Relaxed structures from a DFT study of atomic Cl adsorbed on bare Re(0001)

They can include metastable forms and reference structures, such as a clean host or a free molecule. Learned potentials proposed many of the starting structures, and made any amorphous part.

A slab (ClRe64), relaxed in r2SCAN+rVV10 with the first 32 atoms held:
65
Lattice="11.0061 0 0 -5.503 9.5315 0 0 0 24" pbc="T T F"
Re 0 1.589 5
Re 2.752 1.589 5
Re 5.503 1.589 5
Re 8.255 1.589 5
Re -1.376 3.971 5
Re 1.376 3.971 5
Re 4.127 3.971 5
Re 6.879 3.971 5
Re -2.752 6.354 5
Re 0 6.354 5
Re 2.752 6.354 5
Re 5.503 6.354 5
Re -4.127 8.737 5
Re -1.376 8.737 5
Re 1.376 8.737 5
Re 4.127 8.737 5
Re 1.376 0.794 7.226
Re 4.127 0.794 7.226
Re 6.879 0.794 7.226
Re 9.63 0.794 7.226
Re 0 3.177 7.226
Re 2.752 3.177 7.226
Re 5.503 3.177 7.226
Re 8.255 3.177 7.226
Re -1.376 5.56 7.226
Re 1.376 5.56 7.226
Re 4.127 5.56 7.226
Re 6.879 5.56 7.226
Re -2.752 7.943 7.226
Re 0 7.943 7.226
Re 2.752 7.943 7.226
Re 5.503 7.943 7.226
Re 0 1.588 9.519
Re 5.499 1.588 9.519
Re 8.253 1.592 9.512
Re -1.379 3.973 9.518
Re 1.375 3.97 9.519
Re 4.124 3.971 9.516
Re 6.877 3.973 9.518
Re -2.754 6.355 9.518
Re -0.004 6.353 9.511
Re 2.749 6.358 9.516
Re 5.503 6.354 9.514
Re -4.13 8.74 9.516
Re -1.379 8.741 9.52
Re 1.377 8.736 9.516
Re 4.122 8.736 9.517
Re 2.75 1.589 9.57
Re 1.326 0.762 11.645
Re 4.181 0.764 11.647
Re 6.877 0.792 11.596
Re 9.633 0.793 11.597
Re -0.027 3.192 11.601
Re 2.754 3.235 11.645
Re 5.531 3.193 11.599
Re 8.254 3.166 11.611
Re -1.366 5.566 11.612
Re 1.378 5.558 11.597
Re 4.129 5.559 11.597
Re 6.87 5.565 11.616
Re -2.752 7.911 11.599
Re 0.001 7.945 11.596
Re 2.754 7.941 11.613
Re 5.505 7.941 11.598
Cl 2.742 1.595 13.532

A slab (ClRe64), relaxed in rev-vdW-DF2 with the first 32 atoms held:
65
Lattice="11.06 0 0 -5.53 9.5782 0 0 0 24.1176" pbc="T T F"
Re 0 1.597 5.024
Re 2.765 1.597 5.024
Re 5.53 1.597 5.024
Re 8.295 1.597 5.024
Re -1.383 3.99 5.024
Re 1.383 3.99 5.024
Re 4.147 3.99 5.024
Re 6.913 3.99 5.024
Re -2.766 6.385 5.024
Re 0 6.385 5.024
Re 2.766 6.385 5.024
Re 5.53 6.385 5.024
Re -4.147 8.78 5.024
Re -1.383 8.78 5.024
Re 1.383 8.78 5.024
Re 4.147 8.78 5.024
Re 1.383 0.798 7.261
Re 4.147 0.798 7.261
Re 6.913 0.798 7.261
Re 9.677 0.798 7.261
Re 0 3.193 7.261
Re 2.765 3.193 7.261
Re 5.53 3.193 7.261
Re 8.295 3.193 7.261
Re -1.383 5.587 7.261
Re 1.383 5.587 7.261
Re 4.147 5.587 7.261
Re 6.913 5.587 7.261
Re -2.766 7.982 7.261
Re 0 7.982 7.261
Re 2.765 7.982 7.261
Re 5.53 7.982 7.261
Re 0.001 1.596 9.557
Re 2.764 1.596 9.562
Re 5.528 1.595 9.555
Re 8.295 1.6 9.56
Re -1.386 3.989 9.56
Re 1.382 3.993 9.559
Re 4.148 3.994 9.562
Re 6.915 3.989 9.56
Re -2.764 6.388 9.555
Re 0.002 6.385 9.561
Re 2.765 6.385 9.611
Re 5.527 6.385 9.562
Re -4.148 8.781 9.562
Re -1.385 8.781 9.562
Re 1.384 8.779 9.561
Re 4.146 8.78 9.559
Re 1.375 0.802 11.671
Re 4.158 0.803 11.666
Re 6.917 0.795 11.653
Re 9.682 0.797 11.654
Re 0.004 3.19 11.654
Re 2.767 3.16 11.655
Re 5.533 3.193 11.652
Re 8.299 3.19 11.667
Re -1.377 5.586 11.653
Re 1.335 5.555 11.698
Re 4.203 5.555 11.698
Re 6.913 5.584 11.652
Re -2.763 7.97 11.666
Re -0.025 7.997 11.656
Re 2.77 8.039 11.697
Re 5.559 7.997 11.655
Cl 2.757 6.39 13.589

A slab (ClRe64), relaxed in vdW-DF2 with the first 32 atoms held:
65
Lattice="11.3362 0 0 -5.6681 9.8175 0 0 0 24.72" pbc="T T F"
Re 0 1.637 5.15
Re 2.835 1.637 5.15
Re 5.668 1.637 5.15
Re 8.503 1.637 5.15
Re -1.417 4.09 5.15
Re 1.417 4.09 5.15
Re 4.251 4.09 5.15
Re 7.085 4.09 5.15
Re -2.835 6.545 5.15
Re 0 6.545 5.15
Re 2.835 6.545 5.15
Re 5.668 6.545 5.15
Re -4.251 8.999 5.15
Re -1.417 8.999 5.15
Re 1.417 8.999 5.15
Re 4.251 8.999 5.15
Re 1.417 0.818 7.443
Re 4.251 0.818 7.443
Re 7.085 0.818 7.443
Re 9.919 0.818 7.443
Re 0 3.272 7.443
Re 2.835 3.272 7.443
Re 5.668 3.272 7.443
Re 8.503 3.272 7.443
Re -1.417 5.727 7.443
Re 1.417 5.727 7.443
Re 4.251 5.727 7.443
Re 7.085 5.727 7.443
Re -2.835 8.181 7.443
Re 0 8.181 7.443
Re 2.835 8.181 7.443
Re 5.668 8.181 7.443
Re 0 1.636 9.799
Re 2.833 1.636 9.805
Re 5.666 1.635 9.797
Re 8.502 1.64 9.804
Re -1.421 4.089 9.804
Re 1.416 4.095 9.805
Re 4.251 4.096 9.808
Re 7.088 4.089 9.803
Re -2.834 6.547 9.797
Re 0.003 6.543 9.807
Re 5.663 6.543 9.808
Re -4.252 9.001 9.805
Re -1.42 9 9.805
Re 1.42 8.998 9.807
Re 4.247 8.999 9.805
Re 2.833 6.545 9.862
Re 7.089 0.815 11.944
Re 9.923 0.817 11.944
Re 2.836 3.235 11.946
Re 0.003 3.269 11.944
Re 5.671 3.273 11.942
Re -1.412 5.725 11.944
Re 7.086 5.723 11.942
Re -0.031 8.2 11.947
Re 5.701 8.2 11.946
Re 1.407 0.824 11.963
Re 4.264 0.825 11.958
Re 8.506 3.27 11.959
Re 1.364 5.691 11.994
Re 4.311 5.692 11.993
Re -2.833 8.166 11.958
Re 2.839 8.245 11.993
Cl 2.82 6.553 14.009

A slab (ClRe64), relaxed in RPBE with the first 32 atoms held:
65
Lattice="11.1348 0 0 -5.5674 9.643 0 0 0 24.2808" pbc="T T F"
Re 0 1.608 5.059
Re 2.784 1.608 5.059
Re 5.567 1.608 5.059
Re 8.352 1.608 5.059
Re -1.392 4.018 5.059
Re 1.392 4.018 5.059
Re 4.175 4.018 5.059
Re 6.96 4.018 5.059
Re -2.784 6.428 5.059
Re 0 6.428 5.059
Re 2.784 6.428 5.059
Re 5.567 6.428 5.059
Re -4.175 8.839 5.059
Re -1.392 8.839 5.059
Re 1.392 8.839 5.059
Re 4.175 8.839 5.059
Re 1.392 0.803 7.311
Re 4.175 0.803 7.311
Re 6.96 0.803 7.311
Re 9.743 0.803 7.311
Re 0 3.214 7.311
Re 2.784 3.214 7.311
Re 5.567 3.214 7.311
Re 8.352 3.214 7.311
Re -1.392 5.625 7.311
Re 1.392 5.625 7.311
Re 4.175 5.625 7.311
Re 6.96 5.625 7.311
Re -2.784 8.036 7.311
Re 0 8.036 7.311
Re 2.784 8.036 7.311
Re 5.567 8.036 7.311
Re 0.001 1.606 9.623
Re 2.783 1.607 9.627
Re 5.565 1.606 9.621
Re 8.351 1.61 9.626
Re -1.395 4.016 9.626
Re 1.391 4.021 9.626
Re 4.176 4.021 9.63
Re 6.962 4.016 9.626
Re -2.784 6.431 9.621
Re 0.002 6.428 9.629
Re 5.564 6.427 9.63
Re -4.176 8.841 9.627
Re -1.394 8.84 9.627
Re 1.394 8.839 9.629
Re 4.173 8.839 9.626
Re 2.783 6.428 9.677
Re 1.385 0.807 11.746
Re 4.186 0.809 11.742
Re 6.963 0.8 11.729
Re 9.747 0.802 11.73
Re 0.003 3.212 11.73
Re 2.786 3.182 11.731
Re 5.57 3.215 11.728
Re 8.355 3.212 11.743
Re -1.387 5.624 11.729
Re 6.959 5.622 11.728
Re -2.783 8.024 11.742
Re -0.026 8.051 11.732
Re 5.596 8.051 11.731
Re 1.348 5.595 11.777
Re 4.225 5.596 11.777
Re 2.788 8.088 11.776
Cl 2.772 6.435 13.717

A slab (Re64), relaxed in rev-vdW-DF2 with the first 32 atoms held:
64
Lattice="11.06 0 0 -5.53 9.5782 0 0 0 24.1176" pbc="T T F"
Re 0 1.597 5.024
Re 2.765 1.597 5.024
Re 5.53 1.597 5.024
Re 8.295 1.597 5.024
Re -1.383 3.99 5.024
Re 1.383 3.99 5.024
Re 4.147 3.99 5.024
Re 6.913 3.99 5.024
Re -2.766 6.385 5.024
Re 0 6.385 5.024
Re 2.766 6.385 5.024
Re 5.53 6.385 5.024
Re -4.147 8.78 5.024
Re -1.383 8.78 5.024
Re 1.383 8.78 5.024
Re 4.147 8.78 5.024
Re 1.383 0.798 7.261
Re 4.147 0.798 7.261
Re 6.913 0.798 7.261
Re 9.677 0.798 7.261
Re 0 3.193 7.261
Re 2.765 3.193 7.261
Re 5.53 3.193 7.261
Re 8.295 3.193 7.261
Re -1.383 5.587 7.261
Re 1.383 5.587 7.261
Re 4.147 5.587 7.261
Re 6.913 5.587 7.261
Re -2.766 7.982 7.261
Re 0 7.982 7.261
Re 2.765 7.982 7.261
Re 5.53 7.982 7.261
Re -0.002 1.598 9.561
Re 2.763 1.598 9.561
Re 5.528 1.598 9.561
Re 8.293 1.598 9.561
Re -1.385 3.992 9.561
Re 1.38 3.992 9.561
Re 4.145 3.992 9.561
Re 6.91 3.992 9.561
Re -2.768 6.387 9.561
Re -0.003 6.387 9.561
Re 2.762 6.387 9.561
Re 5.528 6.387 9.561
Re -4.15 8.781 9.561
Re -1.385 8.781 9.561
Re 1.38 8.781 9.561
Re 4.145 8.781 9.561
Re 1.383 0.797 11.662
Re 4.148 0.797 11.662
Re 6.913 0.797 11.662
Re 9.679 0.797 11.662
Re 0.001 3.192 11.662
Re 2.766 3.192 11.662
Re 5.531 3.192 11.662
Re 8.296 3.192 11.662
Re -1.381 5.587 11.662
Re 1.383 5.587 11.662
Re 4.149 5.587 11.662
Re 6.913 5.587 11.662
Re -2.764 7.981 11.662
Re 0.001 7.981 11.662
Re 2.766 7.981 11.662
Re 5.531 7.981 11.662

A slab (Re64), relaxed in vdW-DF2 with the first 32 atoms held:
64
Lattice="11.3362 0 0 -5.6681 9.8175 0 0 0 24.72" pbc="T T F"
Re 0 1.637 5.15
Re 2.835 1.637 5.15
Re 5.668 1.637 5.15
Re 8.503 1.637 5.15
Re -1.417 4.09 5.15
Re 1.417 4.09 5.15
Re 4.251 4.09 5.15
Re 7.085 4.09 5.15
Re -2.835 6.545 5.15
Re 0 6.545 5.15
Re 2.835 6.545 5.15
Re 5.668 6.545 5.15
Re -4.251 8.999 5.15
Re -1.417 8.999 5.15
Re 1.417 8.999 5.15
Re 4.251 8.999 5.15
Re 1.417 0.818 7.443
Re 4.251 0.818 7.443
Re 7.085 0.818 7.443
Re 9.919 0.818 7.443
Re 0 3.272 7.443
Re 2.835 3.272 7.443
Re 5.668 3.272 7.443
Re 8.503 3.272 7.443
Re -1.417 5.727 7.443
Re 1.417 5.727 7.443
Re 4.251 5.727 7.443
Re 7.085 5.727 7.443
Re -2.835 8.181 7.443
Re 0 8.181 7.443
Re 2.835 8.181 7.443
Re 5.668 8.181 7.443
Re -0.002 1.637 9.805
Re 2.831 1.637 9.805
Re 5.666 1.637 9.805
Re 8.5 1.637 9.805
Re -1.419 4.092 9.805
Re 1.415 4.092 9.805
Re 4.248 4.092 9.805
Re 7.083 4.092 9.805
Re -2.837 6.546 9.805
Re -0.003 6.546 9.805
Re 2.832 6.546 9.805
Re 5.665 6.546 9.805
Re -4.254 9.001 9.805
Re -1.42 9.001 9.805
Re 1.415 9.001 9.805
Re 4.249 9.001 9.805
Re 1.418 0.817 11.954
Re 4.252 0.817 11.954
Re 7.086 0.817 11.954
Re 9.92 0.817 11.954
Re 0.001 3.272 11.954
Re 2.835 3.272 11.954
Re 5.669 3.272 11.954
Re 8.503 3.272 11.954
Re -1.416 5.726 11.954
Re 1.418 5.726 11.954
Re 4.252 5.726 11.954
Re 7.086 5.726 11.954
Re -2.833 8.181 11.954
Re 0.001 8.18 11.954
Re 2.835 8.181 11.954
Re 5.669 8.18 11.954

A slab (Re64), relaxed in RPBE with the first 32 atoms held:
64
Lattice="11.1348 0 0 -5.5674 9.643 0 0 0 24.2808" pbc="T T F"
Re 0 1.608 5.059
Re 2.784 1.608 5.059
Re 5.567 1.608 5.059
Re 8.352 1.608 5.059
Re -1.392 4.018 5.059
Re 1.392 4.018 5.059
Re 4.175 4.018 5.059
Re 6.96 4.018 5.059
Re -2.784 6.428 5.059
Re 0 6.428 5.059
Re 2.784 6.428 5.059
Re 5.567 6.428 5.059
Re -4.175 8.839 5.059
Re -1.392 8.839 5.059
Re 1.392 8.839 5.059
Re 4.175 8.839 5.059
Re 1.392 0.803 7.311
Re 4.175 0.803 7.311
Re 6.96 0.803 7.311
Re 9.743 0.803 7.311
Re 0 3.214 7.311
Re 2.784 3.214 7.311
Re 5.567 3.214 7.311
Re 8.352 3.214 7.311
Re -1.392 5.625 7.311
Re 1.392 5.625 7.311
Re 4.175 5.625 7.311
Re 6.96 5.625 7.311
Re -2.784 8.036 7.311
Re 0 8.036 7.311
Re 2.784 8.036 7.311
Re 5.567 8.036 7.311
Re -0.002 1.608 9.627
Re 2.781 1.608 9.627
Re 5.565 1.608 9.627
Re 8.349 1.608 9.627
Re -1.394 4.019 9.627
Re 1.389 4.019 9.627
Re 4.173 4.019 9.627
Re 6.957 4.019 9.627
Re -2.786 6.43 9.627
Re -0.003 6.43 9.627
Re 2.781 6.43 9.627
Re 5.565 6.43 9.627
Re -4.178 8.841 9.627
Re -1.394 8.841 9.627
Re 1.389 8.841 9.627
Re 4.173 8.841 9.627
Re 1.393 0.803 11.738
Re 4.176 0.803 11.738
Re 6.96 0.803 11.738
Re 9.744 0.803 11.738
Re 0.001 3.214 11.738
Re 2.785 3.214 11.738
Re 5.568 3.214 11.738
Re 8.352 3.214 11.738
Re -1.391 5.624 11.738
Re 1.393 5.624 11.738
Re 4.177 5.624 11.738
Re 6.96 5.624 11.738
Re -2.783 8.035 11.738
Re 0.001 8.035 11.738
Re 2.785 8.035 11.738
Re 5.569 8.035 11.738
